Relaxed structures: Ti5Pt3

In Ti5Pt3, every Ti atom was replaced by V, Zr, Nb or Hf. Each began in the structure of Ti5Pt3, and the atoms and the lattice relaxed within its symmetry.

Ti5Pt3 (P-4m2), relaxed in PBEsol (VASP):
{"group": "P-4m2", "cell": {"a": 4.918, "c": 5.035}, "sites": [["Pt", "1d", 0, 0, 0.5], ["Pt", "2g", 0, 0.5, 0.777], ["Ti", "1a", 0, 0, 0], ["Ti", "4k", 0.2529, 0.5, 0.2635]]}

V5Pt3 (P-4m2), relaxed in PBEsol (VASP):
{"group": "P-4m2", "cell": {"a": 4.71, "c": 4.95}, "sites": [["Pt", "1d", 0, 0, 0.5], ["Pt", "2g", 0, 0.5, 0.7788], ["V", "1a", 0, 0, 0], ["V", "4k", 0.2494, 0.5, 0.2709]]}

Zr5Pt3 (P-4m2), relaxed in PBEsol (VASP):
{"group": "P-4m2", "cell": {"a": 5.282, "c": 5.326}, "sites": [["Pt", "1d", 0, 0, 0.5], ["Pt", "2g", 0, 0.5, 0.7753], ["Zr", "1a", 0, 0, 0], ["Zr", "4k", 0.25, 0.5, 0.2636]]}

Nb5Pt3 (P-4m2), relaxed in PBEsol (VASP):
{"group": "P-4m2", "cell": {"a": 5.047, "c": 5.178}, "sites": [["Nb", "1a", 0, 0, 0], ["Nb", "4k", 0.2492, 0.5, 0.2663], ["Pt", "1d", 0, 0, 0.5], ["Pt", "2g", 0, 0.5, 0.764]]}

Hf5Pt3 (P-4m2), relaxed in PBEsol (VASP):
{"group": "P-4m2", "cell": {"a": 5.252, "c": 5.246}, "sites": [["Hf", "1a", 0, 0, 0], ["Hf", "4k", 0.251, 0.5, 0.2621], ["Pt", "1d", 0, 0, 0.5], ["Pt", "2g", 0, 0.5, 0.7761]]}

Hf5Pt3 (P-4m2), held on the lattice of Ti5Pt3, relaxed in r2SCAN (VASP):
{"group": "P-4m2", "cell": {"a": 4.966, "c": 5.067}, "sites": [["Hf", "1a", 0, 0, 0], ["Hf", "4k", 0.2499, 0.5, 0.262], ["Pt", "1d", 0, 0, 0.5], ["Pt", "2g", 0, 0.5, 0.7712]]}

Hf5Pt3 (P-4m2), held on the lattice of Ti5Pt3, relaxed in PBEsol (VASP):
{"group": "P-4m2", "cell": {"a": 4.918, "c": 5.035}, "sites": [["Hf", "1a", 0, 0, 0], ["Hf", "4k", 0.2497, 0.5, 0.2607], ["Pt", "1d", 0, 0, 0.5], ["Pt", "2g", 0, 0.5, 0.7681]]}
